Relaxed surfaces of La2CuInSe5 (Pnma)

Miller indices refer to the conventional cell with roughly a = 12.1 Å, b = 4.1 Å, c = 17.6 Å. A slab's termination, or an adsorbate's site, needn't be the most stable one. Unless it was free, the lattice is the bulk crystal's, which may come from another functional.

A (015) slab with S added as an adsorbate (12 Cu, 12 In, 24 La, 1 S and 60 Se atoms, net moment 0.4 μB), relaxed in r2SCAN with the first 58 atoms held:
109
Lattice="12.1869 0 0 0 27.0944 0 0 0 22.995" pbc="T T F"
Se 10.837 11.127 6.483
Se 7.444 24.674 6.483
La 5.838 0.208 6.785
Se 6.201 3.285 6.848
La 0.255 13.755 6.785
Se 12.079 16.833 6.848
Se 2.105 11.338 7.043
Se 3.989 24.885 7.043
Se 8.943 1.095 7.115
Se 9.337 14.642 7.115
La 7.541 5.977 7.222
La 10.739 19.524 7.222
Se 7.482 8.868 7.337
Se 10.798 22.415 7.337
Cu 9.823 9.267 7.539
Cu 8.458 22.814 7.539
In 8.706 12.196 7.576
In 9.575 25.743 7.576
Se 3.054 1.333 7.743
Se 4.621 6.609 7.718
Se 3.04 14.88 7.743
Se 1.473 20.156 7.718
In 3.84 3.912 7.935
In 2.254 17.459 7.935
Se 9.89 4.28 8.017
Se 6.107 12.429 8.017
Se 8.39 17.827 8.017
Se 12.174 25.976 8.017
La 4.36 9.879 8.184
La 1.733 23.426 8.184
La 11.74 1.91 8.432
La 6.54 15.457 8.432
Se 1.224 4.432 8.451
Se 4.87 17.979 8.451
Cu 0.991 6.687 8.778
Cu 5.103 20.234 8.778
Se 10.943 7.908 9.246
Se 7.338 21.455 9.246
La 0.25 10.65 9.285
La 5.843 24.197 9.285
Cu 11.266 5.506 9.606
Cu 7.014 19.053 9.606
Se 6.272 0.128 9.654
La 7.762 2.85 9.669
Se 12.008 13.675 9.654
La 10.519 16.398 9.669
Se 2.206 8.343 9.756
Se 3.887 21.89 9.756
Se 9.246 11.218 9.949
Se 9.034 24.765 9.949
Se 7.433 5.911 10.08
In 8.432 8.631 10.093
Se 10.848 19.458 10.08
In 9.849 22.179 10.093
In 3.755 0.767 10.402
Se 4.754 3.487 10.415
In 2.338 14.314 10.402
Se 1.339 17.035 10.415
Se 3.255 11.752 10.344
Se 2.844 25.297 10.314
Se 9.961 1.042 10.709
Se 8.328 14.593 10.711
Cu 1.177 4.023 10.797
Se 5.911 9.324 10.789
Cu 4.951 17.626 10.816
Se 0.182 22.895 10.794
La 4.429 6.54 10.883
La 1.665 20.151 10.877
Se 1.205 1.57 11.115
La 6.356 12.37 11.234
Se 4.887 15.101 11.216
La 12 25.987 11.238
Cu 11.312 2.733 11.604
Cu 6.998 16.3 11.587
Se 10.929 4.956 12
Se 7.321 18.521 12.031
La 0.416 7.504 12.062
La 5.655 21.058 12.059
La 10.462 13.071 12.3
La 7.869 26.625 12.296
Se 0.071 10.56 12.429
Se 6.079 24.059 12.414
Se 2.271 5.21 12.519
In 8.324 5.437 12.565
Se 3.766 18.722 12.563
In 9.921 19.067 12.56
Se 9.144 8.061 12.722
In 2.691 10.786 12.738
Se 9.164 21.654 12.743
In 3.476 24.411 12.71
Se 7.54 2.732 12.766
Se 10.705 16.333 12.777
Se 4.693 0.368 12.92
Cu 3.84 13.774 12.967
Se 1.481 14.083 13.098
La 1.412 16.986 13.269
Se 2.826 21.967 13.317
Se 3.274 8.358 13.35
La 4.533 3.354 13.461
Se 8.221 11.621 13.454
Se 10.157 25.187 13.452
Se 5.998 6.121 13.647
La 6.373 9.181 13.662
Se 0.092 19.698 13.653
La 11.986 22.808 13.677
Se 4.766 11.848 13.945
Se 1.463 25.512 13.954
Cu 2.743 0.401 14.299
S 3.118 2.15 15.438

A (015) slab with S added as an adsorbate (12 Cu, 12 In, 24 La, 1 S and 60 Se atoms, net moment 1.8 μB), relaxed in r2SCAN with the first 58 atoms held:
109
Lattice="12.1869 0 0 0 27.0944 0 0 0 22.995" pbc="T T F"
Se 10.837 11.127 6.483
Se 7.444 24.674 6.483
La 5.838 0.208 6.785
Se 6.201 3.285 6.848
La 0.255 13.755 6.785
Se 12.079 16.833 6.848
Se 2.105 11.338 7.043
Se 3.989 24.885 7.043
Se 8.943 1.095 7.115
Se 9.337 14.642 7.115
La 7.541 5.977 7.222
La 10.739 19.524 7.222
Se 7.482 8.868 7.337
Se 10.798 22.415 7.337
Cu 9.823 9.267 7.539
Cu 8.458 22.814 7.539
In 8.706 12.196 7.576
In 9.575 25.743 7.576
Se 3.054 1.333 7.743
Se 4.621 6.609 7.718
Se 3.04 14.88 7.743
Se 1.473 20.156 7.718
In 3.84 3.912 7.935
In 2.254 17.459 7.935
Se 9.89 4.28 8.017
Se 6.107 12.429 8.017
Se 8.39 17.827 8.017
Se 12.174 25.976 8.017
La 4.36 9.879 8.184
La 1.733 23.426 8.184
La 11.74 1.91 8.432
La 6.54 15.457 8.432
Se 1.224 4.432 8.451
Se 4.87 17.979 8.451
Cu 0.991 6.687 8.778
Cu 5.103 20.234 8.778
Se 10.943 7.908 9.246
Se 7.338 21.455 9.246
La 0.25 10.65 9.285
La 5.843 24.197 9.285
Cu 11.266 5.506 9.606
Cu 7.014 19.053 9.606
Se 6.272 0.128 9.654
La 7.762 2.85 9.669
Se 12.008 13.675 9.654
La 10.519 16.398 9.669
Se 2.206 8.343 9.756
Se 3.887 21.89 9.756
Se 9.246 11.218 9.949
Se 9.034 24.765 9.949
Se 7.433 5.911 10.08
In 8.432 8.631 10.093
Se 10.848 19.458 10.08
In 9.849 22.179 10.093
In 3.755 0.767 10.402
Se 4.754 3.487 10.415
In 2.338 14.314 10.402
Se 1.339 17.035 10.415
Se 3.253 11.754 10.321
Se 2.839 25.291 10.342
Se 9.955 1.046 10.715
Se 8.267 14.65 10.721
Cu 1.143 4.082 10.816
Se 5.912 9.353 10.789
Cu 5.039 17.657 10.815
Se 0.173 22.859 10.792
La 4.425 6.603 10.873
La 1.65 20.089 10.853
Se 4.839 15.154 11.071
Se 1.21 1.543 11.225
La 6.323 12.451 11.212
La 11.926 25.912 11.23
Cu 11.292 2.755 11.587
Se 7.226 18.406 11.948
Se 10.952 4.972 12.039
La 0.421 7.516 12.048
La 5.827 21.046 12.02
La 10.328 13.108 12.235
La 7.822 26.623 12.299
Se 12.185 10.523 12.409
Se 6.033 24.101 12.433
In 9.814 18.975 12.506
Se 2.323 5.183 12.561
In 8.357 5.518 12.56
Se 3.827 18.755 12.615
Se 9.11 8.106 12.747
In 2.595 10.862 12.701
Se 9.087 21.599 12.729
In 3.411 24.257 12.702
Se 7.566 2.774 12.778
Se 10.666 16.267 12.784
Cu 2.255 0.182 12.957
Se 1.384 13.947 12.968
Cu 4.544 16.457 13.016
Se 4.608 0.529 13.097
La 4.671 3.434 13.264
Se 3.268 8.435 13.327
Se 2.803 21.826 13.311
La 1.385 16.913 13.406
Se 8.098 11.63 13.459
Se 10.064 25.161 13.455
Se 5.995 6.143 13.649
Se 0.007 19.649 13.593
La 6.293 9.249 13.662
La 11.884 22.718 13.656
Se 4.621 11.998 13.919
Se 1.364 25.331 13.936
Cu 3.57 14.102 14.011
S 3.626 16.058 14.958

A (015) slab (12 Cu, 12 In, 24 La and 60 Se atoms), relaxed in HSE06+D4 with the first 58 atoms held:
108
Lattice="12.1869 0 0 0 27.0944 0 0 0 22.995" pbc="T T F"
Se 10.837 11.127 6.483
Se 7.444 24.674 6.483
La 5.838 0.208 6.785
Se 6.201 3.285 6.848
La 0.255 13.755 6.785
Se 12.079 16.833 6.848
Se 2.105 11.338 7.043
Se 3.989 24.885 7.043
Se 8.943 1.095 7.115
Se 9.337 14.642 7.115
La 7.541 5.977 7.222
La 10.739 19.524 7.222
Se 7.482 8.868 7.337
Se 10.798 22.415 7.337
Cu 9.823 9.267 7.539
Cu 8.458 22.814 7.539
In 8.706 12.196 7.576
In 9.575 25.743 7.576
Se 3.054 1.333 7.743
Se 4.621 6.609 7.718
Se 3.04 14.88 7.743
Se 1.473 20.156 7.718
In 3.84 3.912 7.935
In 2.254 17.459 7.935
Se 9.89 4.28 8.017
Se 6.107 12.429 8.017
Se 8.39 17.827 8.017
Se 12.174 25.976 8.017
La 4.36 9.879 8.184
La 1.733 23.426 8.184
La 11.74 1.91 8.432
La 6.54 15.457 8.432
Se 1.224 4.432 8.451
Se 4.87 17.979 8.451
Cu 0.991 6.687 8.778
Cu 5.103 20.234 8.778
Se 10.943 7.908 9.246
Se 7.338 21.455 9.246
La 0.25 10.65 9.285
La 5.843 24.197 9.285
Cu 11.266 5.506 9.606
Cu 7.014 19.053 9.606
Se 6.272 0.128 9.654
La 7.762 2.85 9.669
Se 12.008 13.675 9.654
La 10.519 16.398 9.669
Se 2.206 8.343 9.756
Se 3.887 21.89 9.756
Se 9.246 11.218 9.949
Se 9.034 24.765 9.949
Se 7.433 5.911 10.08
In 8.432 8.631 10.093
Se 10.848 19.458 10.08
In 9.849 22.179 10.093
In 3.755 0.767 10.402
Se 4.754 3.487 10.415
In 2.338 14.314 10.402
Se 1.339 17.035 10.415
Se 3.268 11.758 10.301
Se 2.825 25.305 10.301
Se 9.952 1.045 10.672
Se 5.915 9.326 10.741
Se 8.328 14.592 10.672
Se 0.179 22.874 10.741
Cu 1.264 4.004 10.801
La 4.433 6.585 10.839
Cu 4.829 17.551 10.801
La 1.661 20.132 10.839
Se 1.187 1.516 11.119
Se 4.907 15.063 11.119
La 6.366 12.365 11.168
La 11.914 25.912 11.168
Cu 11.275 2.75 11.615
Cu 7.005 16.297 11.615
La 0.457 7.524 12.017
La 5.637 21.071 12.017
Se 10.988 4.987 12.067
Se 7.292 18.534 12.067
La 10.438 13.07 12.234
La 7.842 26.617 12.234
Se 0.1 10.559 12.389
Se 5.993 24.106 12.389
Se 2.352 5.178 12.548
In 8.43 5.519 12.493
Se 3.741 18.725 12.548
In 9.851 19.066 12.493
Se 7.571 2.744 12.715
Se 9.157 8.122 12.674
In 2.717 10.772 12.657
Se 10.71 16.291 12.715
Se 9.123 21.669 12.674
In 3.376 24.319 12.657
Cu 2.15 0.271 12.967
Se 4.55 0.537 13.024
Cu 3.944 13.818 12.967
Se 1.544 14.085 13.024
La 4.696 3.436 13.224
La 1.398 16.983 13.224
Se 3.31 8.347 13.254
Se 2.784 21.894 13.254
Se 8.214 11.624 13.382
Se 10.066 25.171 13.382
Se 6.071 6.121 13.559
La 6.384 9.216 13.584
Se 0.022 19.668 13.559
La 11.896 22.764 13.584
Se 4.773 11.805 13.874
Se 1.32 25.352 13.874

A (015) slab with O added as an adsorbate (12 Cu, 12 In, 24 La, 1 O and 60 Se atoms), relaxed in HSE06+D4 with the first 58 atoms held:
109
Lattice="12.1869 0 0 0 27.0944 0 0 0 22.995" pbc="T T F"
Se 10.837 11.127 6.483
Se 7.444 24.674 6.483
La 5.838 0.208 6.785
Se 6.201 3.285 6.848
La 0.255 13.755 6.785
Se 12.079 16.833 6.848
Se 2.105 11.338 7.043
Se 3.989 24.885 7.043
Se 8.943 1.095 7.115
Se 9.337 14.642 7.115
La 7.541 5.977 7.222
La 10.739 19.524 7.222
Se 7.482 8.868 7.337
Se 10.798 22.415 7.337
Cu 9.823 9.267 7.539
Cu 8.458 22.814 7.539
In 8.706 12.196 7.576
In 9.575 25.743 7.576
Se 3.054 1.333 7.743
Se 4.621 6.609 7.718
Se 3.04 14.88 7.743
Se 1.473 20.156 7.718
In 3.84 3.912 7.935
In 2.254 17.459 7.935
Se 9.89 4.28 8.017
Se 6.107 12.429 8.017
Se 8.39 17.827 8.017
Se 12.174 25.976 8.017
La 4.36 9.879 8.184
La 1.733 23.426 8.184
La 11.74 1.91 8.432
La 6.54 15.457 8.432
Se 1.224 4.432 8.451
Se 4.87 17.979 8.451
Cu 0.991 6.687 8.778
Cu 5.103 20.234 8.778
Se 10.943 7.908 9.246
Se 7.338 21.455 9.246
La 0.25 10.65 9.285
La 5.843 24.197 9.285
Cu 11.266 5.506 9.606
Cu 7.014 19.053 9.606
Se 6.272 0.128 9.654
La 7.762 2.85 9.669
Se 12.008 13.675 9.654
La 10.519 16.398 9.669
Se 2.206 8.343 9.756
Se 3.887 21.89 9.756
Se 9.246 11.218 9.949
Se 9.034 24.765 9.949
Se 7.433 5.911 10.08
In 8.432 8.631 10.093
Se 10.848 19.458 10.08
In 9.849 22.179 10.093
In 3.755 0.767 10.402
Se 4.754 3.487 10.415
In 2.338 14.314 10.402
Se 1.339 17.035 10.415
Se 3.267 11.757 10.284
Se 2.824 25.311 10.3
Se 8.34 14.684 10.601
Se 9.951 1.056 10.681
Se 5.895 9.297 10.736
Se 0.182 22.877 10.74
Cu 1.257 4.004 10.794
La 4.408 6.56 10.807
Cu 4.796 17.498 10.794
La 1.66 20.124 10.835
Se 1.179 1.528 11.128
Se 4.931 15.005 11.12
La 11.913 25.909 11.169
La 6.562 12.348 11.278
Cu 11.259 2.781 11.61
Cu 6.966 16.306 11.623
La 0.432 7.552 12.007
La 5.645 21.06 12.012
Se 10.948 5.014 12.083
Se 7.3 18.536 12.07
La 7.85 26.589 12.228
La 10.332 13.094 12.254
Se 0.136 10.572 12.401
Se 5.997 24.097 12.386
Se 2.317 5.19 12.544
In 8.367 5.405 12.503
Se 3.748 18.72 12.537
In 9.859 19.053 12.495
In 2.761 10.805 12.634
Se 7.526 2.732 12.729
Se 9.075 8.098 12.71
Se 10.725 16.298 12.731
Se 9.134 21.667 12.675
In 3.379 24.307 12.651
Cu 2.156 0.261 12.949
O 8.191 12.719 12.944
Se 4.559 0.51 13.019
Cu 3.975 13.736 12.961
Se 1.595 14.071 13.034
La 4.604 3.398 13.216
La 1.42 16.973 13.221
Se 3.233 8.339 13.255
Se 8.542 10.872 13.281
Se 2.788 21.887 13.257
Se 10.072 25.171 13.385
Se 6.007 6.03 13.559
La 6.177 9.055 13.589
Se 0.032 19.666 13.558
La 11.905 22.749 13.582
Se 4.899 11.766 13.895
Se 1.326 25.348 13.868

A (015) slab with S added as an adsorbate (12 Cu, 12 In, 24 La, 1 S and 60 Se atoms), relaxed in HSE06+D4 with the first 58 atoms held:
109
Lattice="12.1869 0 0 0 27.0944 0 0 0 22.995" pbc="T T F"
Se 10.837 11.127 6.483
Se 7.444 24.674 6.483
La 5.838 0.208 6.785
Se 6.201 3.285 6.848
La 0.255 13.755 6.785
Se 12.079 16.833 6.848
Se 2.105 11.338 7.043
Se 3.989 24.885 7.043
Se 8.943 1.095 7.115
Se 9.337 14.642 7.115
La 7.541 5.977 7.222
La 10.739 19.524 7.222
Se 7.482 8.868 7.337
Se 10.798 22.415 7.337
Cu 9.823 9.267 7.539
Cu 8.458 22.814 7.539
In 8.706 12.196 7.576
In 9.575 25.743 7.576
Se 3.054 1.333 7.743
Se 4.621 6.609 7.718
Se 3.04 14.88 7.743
Se 1.473 20.156 7.718
In 3.84 3.912 7.935
In 2.254 17.459 7.935
Se 9.89 4.28 8.017
Se 6.107 12.429 8.017
Se 8.39 17.827 8.017
Se 12.174 25.976 8.017
La 4.36 9.879 8.184
La 1.733 23.426 8.184
La 11.74 1.91 8.432
La 6.54 15.457 8.432
Se 1.224 4.432 8.451
Se 4.87 17.979 8.451
Cu 0.991 6.687 8.778
Cu 5.103 20.234 8.778
Se 10.943 7.908 9.246
Se 7.338 21.455 9.246
La 0.25 10.65 9.285
La 5.843 24.197 9.285
Cu 11.266 5.506 9.606
Cu 7.014 19.053 9.606
Se 6.272 0.128 9.654
La 7.762 2.85 9.669
Se 12.008 13.675 9.654
La 10.519 16.398 9.669
Se 2.206 8.343 9.756
Se 3.887 21.89 9.756
Se 9.246 11.218 9.949
Se 9.034 24.765 9.949
Se 7.433 5.911 10.08
In 8.432 8.631 10.093
Se 10.848 19.458 10.08
In 9.849 22.179 10.093
In 3.755 0.767 10.402
Se 4.754 3.487 10.415
In 2.338 14.314 10.402
Se 1.339 17.035 10.415
Se 3.269 11.761 10.299
Se 2.798 25.309 10.302
Se 9.923 1.088 10.57
Se 5.914 9.328 10.74
Se 8.331 14.597 10.676
Se 0.193 22.858 10.746
Cu 1.271 3.956 10.802
La 4.433 6.578 10.836
Cu 4.83 17.538 10.791
La 1.682 20.106 10.813
Se 1.173 1.471 11.145
Se 4.915 15.066 11.122
La 6.371 12.359 11.168
La 11.787 25.904 11.269
Cu 11.26 2.728 11.608
Cu 7.019 16.314 11.612
La 0.449 7.507 12.011
La 5.66 21.077 12.004
Se 10.988 4.972 12.063
Se 7.324 18.547 12.078
La 10.434 13.053 12.231
La 7.825 26.684 12.276
Se 0.095 10.547 12.385
Se 5.977 24.1 12.396
Se 2.347 5.17 12.537
In 8.429 5.511 12.492
Se 3.768 18.718 12.543
In 9.896 18.996 12.497
In 3.36 24.319 12.639
Se 7.563 2.773 12.722
Se 9.154 8.116 12.675
In 2.711 10.767 12.654
Se 10.742 16.284 12.722
Se 9.208 21.656 12.684
Cu 2.196 0.182 12.946
Se 4.581 0.519 13.028
Cu 3.937 13.809 12.951
Se 1.536 14.053 13.018
La 4.685 3.43 13.224
La 1.467 16.943 13.218
Se 2.856 21.86 13.247
Se 3.307 8.345 13.251
Se 8.214 11.617 13.382
Se 9.804 24.596 13.468
Se 6.064 6.122 13.554
La 6.378 9.205 13.582
Se 0.076 19.589 13.56
La 12.095 22.615 13.6
S 10.294 26.776 13.63
Se 4.771 11.802 13.867
Se 1.273 25.306 13.895
